Relaxed structures: P63/mmc Mg(10-10) on I-42m Cu2ZnGeS4(001)

5 cells of Mg(10-10) on 3 of Cu2ZnGeS4(001), with [0001] along [100]; the film is strained by +0.5% and +0.5% in the plane and −0.2% along its normal. The learned potential PET-MAD placed the film on the substrate, for up to three pairs of terminations. DFT then relaxed up to 6 Å on each side of the interface, with the rest of the substrate held and the rest of the film rigid, and the same atoms of each slab alone.

The interface (Cu30Ge15Mg50S60Zn15), relaxed in r2SCAN+rVV10:
170
Lattice="5.2623 0 0 0 15.787 0 0 0 51.84" pbc="T T F"
Cu 2.623 0.004 6.77
Cu 2.623 5.267 6.77
Cu 2.623 10.529 6.77
S 1.218 1.538 7.027
S 4.032 3.737 7.027
S 1.218 6.801 7.027
S 4.032 8.999 7.027
S 1.218 12.063 7.027
S 4.032 14.261 7.027
Zn 5.259 0.003 8.36
Ge 2.628 2.635 8.405
Zn 5.259 5.266 8.36
Ge 2.628 7.897 8.405
Zn 5.259 10.528 8.36
Ge 2.628 13.159 8.405
S 3.899 1.348 9.758
S 1.359 3.926 9.758
S 3.899 6.61 9.758
S 1.359 9.189 9.758
S 3.899 11.872 9.758
S 1.359 14.451 9.758
Cu 0.004 2.633 11.035
Cu 0.004 7.895 11.035
Cu 0.004 13.157 11.035
Cu 2.632 0.003 11.061
Cu 2.632 5.265 11.061
Cu 2.632 10.528 11.061
S 1.276 1.276 12.354
S 3.986 3.986 12.354
S 1.276 6.538 12.354
S 3.986 9.249 12.354
S 1.276 11.801 12.354
S 3.986 14.511 12.354
Ge 0 0 13.7
Zn 2.631 2.631 13.7
Ge 0 5.262 13.7
Zn 2.631 7.894 13.7
Ge 0 10.525 13.7
Zn 2.631 13.156 13.7
S 3.986 1.276 15.046
S 1.276 3.986 15.046
S 3.986 6.538 15.046
S 1.276 9.249 15.046
S 3.986 11.801 15.046
S 1.276 14.511 15.046
Cu 2.631 0 16.345
Cu 0 2.631 16.345
Cu 2.631 5.262 16.345
Cu 0 7.894 16.345
Cu 2.631 10.525 16.345
Cu 0 13.156 16.345
S 1.355 1.355 17.645
S 3.907 3.907 17.645
S 1.355 6.617 17.645
S 3.907 9.17 17.645
S 1.355 11.88 17.645
S 3.907 14.432 17.645
Zn 0 0 18.99
Ge 2.631 2.631 18.99
Zn 0 5.262 18.99
Ge 2.631 7.894 18.99
Zn 0 10.525 18.99
Ge 2.631 13.156 18.99
S 3.907 1.355 20.336
S 1.355 3.907 20.336
S 3.907 6.617 20.336
S 1.355 9.17 20.336
S 3.907 11.88 20.336
S 1.355 14.432 20.336
Cu 2.631 0 21.635
Cu 0 2.631 21.635
Cu 2.631 5.262 21.635
Cu 0 7.894 21.635
Cu 2.631 10.525 21.635
Cu 0 13.156 21.635
S 1.276 1.276 22.935
S 3.986 3.986 22.935
S 1.276 6.538 22.935
S 3.986 9.249 22.935
S 1.276 11.801 22.935
S 3.986 14.511 22.935
Ge 0 0 24.28
Zn 2.631 2.631 24.28
Ge 0 5.262 24.28
Zn 2.631 7.894 24.28
Ge 0 10.525 24.28
Zn 2.631 13.156 24.28
S 3.986 1.276 25.626
S 1.276 3.986 25.626
S 3.986 6.538 25.626
S 1.276 9.249 25.626
S 3.986 11.801 25.626
S 1.276 14.511 25.626
Cu 2.566 0.064 26.886
Cu 5.216 2.682 26.922
Cu 2.673 5.237 26.909
Cu 5.253 13.157 26.915
Cu 0.061 7.83 26.95
Cu 2.685 10.461 26.956
S 3.844 14.476 28.131
S 1.326 1.399 28.216
S 1.31 11.826 28.189
S 3.924 3.943 28.298
S 1.439 6.568 28.251
S 3.966 9.102 28.262
Ge 2.488 13.249 29.44
Zn 5.178 0.041 29.481
Ge 2.635 2.626 29.593
Zn 0.059 5.337 29.596
Zn 5.117 10.576 29.585
Ge 2.43 8.101 29.743
S 3.829 12.14 30.771
S 1.175 14.441 30.83
S 3.863 1.252 31.005
S 1.33 3.847 31.036
S 4.129 6.618 31.155
S 0.788 10.017 31.678
Cu 2.579 5.334 32.229
Cu 2.593 15.529 32.199
Cu 2.442 11.357 32.337
Mg 0.087 2.292 32.815
Mg 4.835 8.371 32.959
Mg 5 11.693 33.227
Mg 5.159 14.931 33.245
Mg 5.184 5.377 33.252
Mg 2.506 13.368 34.131
Mg 2.645 3.826 34.336
Mg 2.362 6.907 34.344
Mg 2.451 0.747 34.471
Mg 2.484 10.062 34.483
Mg 5.215 3.781 36.046
Mg 5.042 7.018 36.024
Mg 5.148 13.281 36.021
Mg 5.106 0.672 36.166
Mg 5.109 10.125 36.178
Mg 2.522 2.261 37.112
Mg 2.499 5.394 37.094
Mg 2.456 8.53 37.106
Mg 2.498 11.734 37.078
Mg 2.489 14.847 37.07
Mg 5.122 2.239 38.92
Mg 5.122 5.397 38.92
Mg 5.122 8.554 38.92
Mg 5.122 11.712 38.92
Mg 5.122 14.869 38.92
Mg 2.491 0.661 39.825
Mg 2.491 3.818 39.825
Mg 2.491 6.975 39.825
Mg 2.491 10.133 39.825
Mg 2.491 13.29 39.825
Mg 5.126 0.661 41.68
Mg 5.126 3.818 41.68
Mg 5.126 6.976 41.68
Mg 5.126 10.133 41.68
Mg 5.126 13.29 41.68
Mg 2.494 2.239 42.517
Mg 2.494 5.396 42.517
Mg 2.494 8.554 42.517
Mg 2.494 11.711 42.517
Mg 2.494 14.869 42.517
Mg 5.128 2.236 44.453
Mg 5.128 5.394 44.453
Mg 5.128 8.551 44.453
Mg 5.128 11.709 44.453
Mg 5.128 14.866 44.453
Mg 2.497 0.659 45.195
Mg 2.497 3.816 45.195
Mg 2.497 6.973 45.195
Mg 2.497 10.131 45.195
Mg 2.497 13.288 45.195

The strained slab of P63/mmc Mg(10-10) alone (Mg50), relaxed in r2SCAN+rVV10:
50
Lattice="5.2623 0 0 0 15.787 0 0 0 25.6" pbc="T T F"
Mg 5.112 2.229 6.979
Mg 5.112 5.386 6.979
Mg 5.112 8.544 6.979
Mg 5.112 11.701 6.979
Mg 5.112 14.858 6.979
Mg 2.48 0.649 7.72
Mg 2.48 3.807 7.72
Mg 2.48 6.964 7.72
Mg 2.48 10.121 7.72
Mg 2.48 13.279 7.72
Mg 5.108 0.652 9.655
Mg 5.108 3.809 9.655
Mg 5.108 6.967 9.655
Mg 5.108 10.124 9.655
Mg 5.108 13.282 9.655
Mg 2.475 2.231 10.494
Mg 2.475 5.388 10.494
Mg 2.475 8.545 10.494
Mg 2.475 11.703 10.494
Mg 2.475 14.86 10.494
Mg 5.104 2.229 12.347
Mg 5.104 5.387 12.347
Mg 5.104 8.544 12.347
Mg 5.104 11.702 12.347
Mg 5.104 14.859 12.347
Mg 2.472 0.651 13.252
Mg 2.472 3.808 13.252
Mg 2.472 6.965 13.252
Mg 2.472 10.123 13.252
Mg 2.472 13.28 13.252
Mg 5.107 0.651 15.106
Mg 5.107 3.808 15.106
Mg 5.107 6.966 15.106
Mg 5.107 10.123 15.106
Mg 5.107 13.28 15.106
Mg 2.476 2.229 15.943
Mg 2.476 5.386 15.943
Mg 2.476 8.544 15.943
Mg 2.476 11.701 15.943
Mg 2.476 14.859 15.943
Mg 5.109 2.226 17.88
Mg 5.109 5.384 17.88
Mg 5.109 8.541 17.88
Mg 5.109 11.699 17.88
Mg 5.109 14.856 17.88
Mg 2.478 0.648 18.621
Mg 2.478 3.806 18.621
Mg 2.478 6.963 18.621
Mg 2.478 10.121 18.621
Mg 2.478 13.278 18.621
